Relaxed structures: P41212 Ti5Si4(001) on P213 PtAl(100)

1 cell of Ti5Si4(001) on 2 of PtAl(100), with [010] along [011]; the film is strained by +3.1% and +3.1% in the plane and −1.3% along its normal. The learned potential PET-MAD placed the film on the substrate, for up to three pairs of terminations. DFT then relaxed up to 6 Å on each side of the interface, with the rest of the substrate held and the rest of the film rigid, and the same atoms of each slab alone.

The interface (20 Al, 20 Pt, 16 Si and 20 Ti atoms), relaxed in r2SCAN+rVV10:
76
Lattice="4.8691 4.8691 0 -4.8691 4.8691 0 0 0 38.4" pbc="T T F"
Al -0.487 1.974 7.625
Al -0.487 6.844 7.625
Pt 1.983 2.855 7.675
Pt 1.983 7.724 7.675
Al -2.854 5.322 8.36
Al 2.015 5.322 8.36
Pt -0.416 4.41 8.45
Pt -0.416 9.28 8.45
Pt 0.466 1.947 10.047
Al -1.951 2.905 9.986
Pt 0.466 6.816 10.047
Al -1.951 7.774 9.986
Al 0.457 4.391 10.885
Pt -1.982 5.33 10.898
Pt 2.888 5.33 10.898
Al 0.457 9.261 10.885
Al -0.458 1.976 12.412
Pt -2.897 2.897 12.408
Pt 1.972 2.897 12.408
Al -0.458 6.846 12.412
Pt -0.477 4.411 13.321
Al -2.901 5.327 13.325
Al 1.969 5.337 13.316
Pt -0.46 9.277 13.308
Pt 0.433 1.945 14.834
Al -1.96 7.736 14.787
Al -1.997 2.886 14.867
Pt 0.456 6.834 14.856
Al 0.421 4.417 15.756
Pt -1.971 5.307 15.778
Pt 2.891 5.319 15.765
Al 0.418 9.239 15.782
Pt 1.94 2.903 17.137
Al -0.475 1.98 17.322
Al -0.489 6.868 17.412
Pt 1.928 7.707 17.367
Al -3.03 5.255 18.076
Al 1.863 5.317 18.198
Pt -0.481 4.405 18.291
Pt 4.32 4.479 18.33
Ti 1.5 2.668 19.606
Ti -1.762 2.494 19.988
Si -1.759 5.469 20.19
Si 3.072 4.599 20.47
Ti -4.187 4.94 20.853
Ti 0.605 4.914 20.895
Si 1.092 7.376 21.563
Si 0.151 2.505 21.703
Ti -1.849 7.378 22.058
Ti -1.825 4.18 22.429
Ti 3.083 5.934 22.86
Si 0.123 5.88 23.215
Si -3.79 5.88 23.37
Ti 0.681 8.328 23.91
Ti 0.634 3.483 24.001
Si 3.065 3.9 24.491
Si -1.803 2.955 24.695
Ti -1.78 5.87 25.068
Ti 1.361 5.875 25.456
Ti -0.331 0.994 25.837
Si -0.318 7.835 26.189
Si -0.327 3.876 26.415
Ti 2.101 3.499 26.907
Ti -2.804 3.471 26.964
Si -3.214 5.889 27.529
Si 2.644 5.873 27.683
Ti -0.316 5.977 27.993
Ti -0.312 9.046 28.424
Ti -0.297 2.477 28.936
Si 2.507 2.515 29.235
Si 1.744 7.38 29.308
Ti -2.782 4.933 29.926
Ti 2.169 4.897 29.995
Si -0.313 4.726 30.376
Ti -0.325 7.311 30.685
Si 4.573 5.123 30.804

The strained slab of P41212 Ti5Si4(001) alone (16 Si and 20 Ti atoms), relaxed in r2SCAN+rVV10:
36
Lattice="4.8691 4.8691 0 -4.8691 4.8691 0 0 0 25.6" pbc="T T F"
Ti 1.608 2.538 7.176
Si -1.925 5.264 7.605
Ti -1.705 2.455 7.785
Si 2.984 4.651 7.925
Ti 0.486 4.89 8.457
Ti -4.309 4.931 8.566
Si 1.06 7.358 9.161
Si 0.248 2.517 9.296
Ti -1.894 7.374 9.574
Ti -1.841 4.165 10.022
Ti 3.073 5.951 10.459
Si 0.087 5.869 10.786
Si -3.796 5.883 10.993
Ti 0.661 8.322 11.504
Ti 0.619 3.497 11.605
Si 3.051 3.892 12.075
Si -1.818 2.959 12.289
Ti -1.795 5.869 12.66
Ti 1.346 5.874 13.048
Ti -0.346 0.992 13.429
Si -0.333 7.834 13.781
Si -0.343 3.875 14.008
Ti 2.085 3.498 14.499
Ti -2.82 3.469 14.556
Si -3.229 5.887 15.121
Si 2.628 5.871 15.275
Ti -0.331 5.976 15.585
Ti -0.327 9.045 16.017
Ti -0.312 2.476 16.529
Si 2.492 2.513 16.827
Si 1.729 7.378 16.901
Ti -2.797 4.931 17.518
Ti 2.154 4.896 17.587
Si -0.329 4.725 17.968
Ti -0.341 7.31 18.277
Si 4.558 5.121 18.396

The interface (20 Al, 20 Pt, 16 Si and 20 Ti atoms), relaxed in r2SCAN+rVV10:
76
Lattice="4.8691 4.8691 0 -4.8691 4.8691 0 0 0 36" pbc="T T F"
Al -0.487 1.974 6.539
Al -0.487 6.844 6.539
Pt 1.983 2.855 6.588
Pt 1.983 7.724 6.588
Al -2.854 5.322 7.273
Al 2.015 5.322 7.273
Pt -0.416 4.41 7.364
Pt -0.416 9.28 7.364
Al -1.951 2.905 8.899
Al -1.951 7.774 8.899
Pt 0.466 1.947 8.96
Pt 0.466 6.816 8.96
Al 0.457 4.391 9.798
Pt -1.982 5.33 9.811
Pt 2.888 5.33 9.811
Al 0.457 9.261 9.798
Al -0.458 1.976 11.326
Pt -2.897 2.897 11.322
Pt 1.972 2.897 11.322
Al -0.458 6.846 11.326
Pt -0.467 4.4 12.235
Al -2.902 5.321 12.218
Al 1.982 5.338 12.218
Pt -0.462 9.272 12.233
Pt 0.47 1.947 13.737
Al 2.881 2.888 13.717
Pt 0.472 6.851 13.732
Al -1.963 2.887 13.809
Al 0.491 4.424 14.625
Pt -1.985 5.354 14.611
Al -4.313 4.395 14.742
Pt 2.949 5.276 14.656
Al -0.588 7.046 16.083
Al -0.406 1.788 16.218
Pt 1.899 2.865 16.201
Pt 1.882 7.399 16.238
Pt -0.685 4.177 16.857
Al 2.619 4.922 17.322
Pt 0.238 9.348 17.462
Al -2.463 5.705 17.617
Si 0.49 5.92 18.048
Ti -2.395 2.888 18.701
Ti 0.715 2.959 18.692
Ti -0.893 7.678 19.333
Si -0.823 0.878 19.39
Si -0.904 4.867 19.766
Ti -3.337 5.245 20.237
Ti 1.628 5.284 20.24
Si 2 2.852 20.934
Si 1.122 7.716 20.986
Ti -0.857 2.818 21.336
Ti 3.997 4.536 21.748
Ti -0.872 6.261 22.164
Si 1.064 1.348 22.549
Si 2.041 6.236 22.703
Ti -3.281 3.829 23.297
Ti 1.634 3.812 23.257
Si -0.847 4.23 23.823
Si -0.853 8.152 24.017
Ti -0.819 1.348 24.392
Ti -2.539 6.221 24.774
Ti 0.614 6.202 25.172
Si 0.644 3.328 25.536
Si 0.638 9.083 25.705
Ti -1.795 3.831 26.247
Ti 3.021 3.793 26.321
Si 2.622 6.224 26.854
Si -1.276 6.213 27.028
Ti 0.645 1.418 27.275
Ti 0.655 4.565 27.82
Ti 0.698 7.722 28.045
Si -1.3 2.789 28.608
Si 2.574 2.78 28.703
Ti -1.824 5.15 29.242
Ti 3.117 5.181 29.162
Si -4.223 4.957 29.521

The strained slab of P41212 Ti5Si4(001) alone (16 Si and 20 Ti atoms), relaxed in r2SCAN+rVV10:
36
Lattice="4.8691 4.8691 0 -4.8691 4.8691 0 0 0 25.6" pbc="T T F"
Si 0.614 5.539 7.064
Ti 0.473 2.958 7.734
Ti -2.568 2.756 7.792
Si 3.946 5.767 8.414
Ti -0.672 7.495 8.469
Si -1.003 4.836 8.698
Ti -3.438 5.197 9.231
Ti 1.535 5.215 9.426
Si 1.989 2.784 9.84
Si 1.183 7.69 10.08
Ti -0.882 2.839 10.405
Ti 3.99 4.461 10.746
Ti -0.879 6.204 11.188
Si 1.053 1.308 11.556
Si 2.037 6.196 11.794
Ti -3.276 3.815 12.349
Ti 1.625 3.757 12.252
Si -0.844 4.196 12.852
Si -0.85 8.119 13.047
Ti -0.816 1.314 13.421
Ti -2.537 6.187 13.803
Ti 0.617 6.168 14.201
Si 0.647 3.294 14.566
Si 0.641 9.049 14.734
Ti -1.792 3.798 15.276
Ti 3.023 3.759 15.351
Si 2.625 6.19 15.883
Si -1.273 6.179 16.057
Ti 0.648 1.385 16.304
Ti 0.658 4.531 16.85
Ti 0.701 7.688 17.075
Si -1.297 2.756 17.637
Si 2.577 2.746 17.733
Ti 3.119 5.148 18.191
Ti -1.821 5.116 18.271
Si -4.22 4.923 18.55

The interface (20 Al, 20 Pt, 16 Si and 20 Ti atoms), relaxed in r2SCAN+rVV10:
76
Lattice="4.8691 4.8691 0 -4.8691 4.8691 0 0 0 38.4" pbc="T T F"
Al -0.487 1.974 7.609
Al -0.487 6.844 7.609
Pt 1.983 2.855 7.659
Pt 1.983 7.724 7.659
Al -2.854 5.322 8.344
Al 2.015 5.322 8.344
Pt -0.416 4.41 8.434
Pt -0.416 9.28 8.434
Pt 0.466 1.947 10.031
Al -1.951 2.905 9.97
Pt 0.466 6.816 10.031
Al -1.951 7.774 9.97
Al 0.457 4.391 10.869
Pt -1.982 5.33 10.882
Pt 2.888 5.33 10.882
Al 0.457 9.261 10.869
Al -0.458 1.976 12.396
Pt -2.897 2.897 12.392
Pt 1.972 2.897 12.392
Al -0.458 6.846 12.396
Pt -0.478 4.411 13.292
Pt 4.393 4.405 13.291
Al -2.904 5.333 13.304
Al 1.965 5.335 13.293
Pt 0.433 1.94 14.821
Al -1.982 2.889 14.835
Pt 0.455 6.835 14.828
Al -1.978 7.742 14.797
Al 0.442 4.394 15.695
Pt -1.993 5.293 15.749
Al 0.428 9.278 15.72
Pt 2.861 5.357 15.758
Pt 1.912 2.865 17.169
Al -0.538 6.8 17.32
Pt 1.871 7.814 17.299
Al -0.468 1.944 17.423
Pt -0.476 4.393 18.122
Pt 4.217 4.383 18.128
Al 1.874 5.454 18.21
Al -2.897 5.356 18.313
Si 0.71 7.861 19.593
Ti 1.648 3.088 19.695
Si -0.829 3.068 20.152
Ti -0.257 0.647 20.426
Ti -0.23 5.546 20.493
Si -2.677 5.94 21.086
Si 2.192 5.097 21.176
Ti -2.715 3.023 21.745
Ti -1.004 7.937 21.859
Ti 0.775 3.111 22.419
Si -4.184 4.997 22.75
Si 0.703 5.933 22.929
Ti -1.715 5.553 23.438
Ti 3.191 5.507 23.509
Si -1.277 3.075 24.035
Si 2.698 3.074 24.2
Ti 0.703 7.952 24.577
Ti 0.707 1.371 24.984
Ti 0.696 4.544 25.361
Si -2.203 4.561 25.735
Si 3.585 4.549 25.937
Ti -1.669 2.106 26.403
Ti -1.714 6.944 26.511
Si 0.71 6.551 27.018
Si 0.695 2.638 27.222
Ti -4.096 4.582 27.564
Ti -0.985 4.575 27.984
Ti 2.176 4.614 28.413
Si 2.225 7.395 28.703
Si -2.665 6.56 28.86
Ti -0.223 7.054 29.436
Ti -0.284 2.234 29.542
Si 4.329 4.642 30.034
Ti -2.733 4.449 30.249
Si 0.101 4.676 30.36
Ti 2.224 6.058 30.819

The strained slab of P41212 Ti5Si4(001) alone (16 Si and 20 Ti atoms), relaxed in r2SCAN+rVV10:
36
Lattice="4.8691 4.8691 0 -4.8691 4.8691 0 0 0 25.6" pbc="T T F"
Si -0.084 7.946 7.106
Ti 2.149 3.104 7.277
Si -0.431 3.089 7.601
Ti -0.306 0.588 7.972
Ti -0.263 5.578 8.035
Si -2.698 5.897 8.678
Si 2.174 5.144 8.773
Ti -2.719 3.038 9.042
Ti -1.048 7.93 9.557
Ti 0.804 3.105 10.044
Si -4.192 4.98 10.302
Si 0.694 5.968 10.467
Ti -1.73 5.562 11.035
Ti 3.175 5.517 11.099
Si -1.322 3.083 11.564
Si 2.653 3.08 11.824
Ti 0.678 7.955 12.15
Ti 0.682 1.373 12.562
Ti 0.67 4.546 12.94
Si -2.228 4.563 13.314
Si 3.559 4.551 13.515
Ti -1.694 2.108 13.982
Ti -1.739 6.946 14.089
Si 0.685 6.553 14.597
Si 0.669 2.639 14.801
Ti -4.122 4.584 15.143
Ti -1.01 4.577 15.563
Ti 2.151 4.615 15.991
Si 2.2 7.397 16.281
Si -2.691 6.562 16.439
Ti -0.248 7.056 17.015
Ti -0.31 2.236 17.121
Si 4.303 4.644 17.613
Ti -2.758 4.451 17.828
Si 0.075 4.678 17.939
Ti 2.198 6.059 18.398
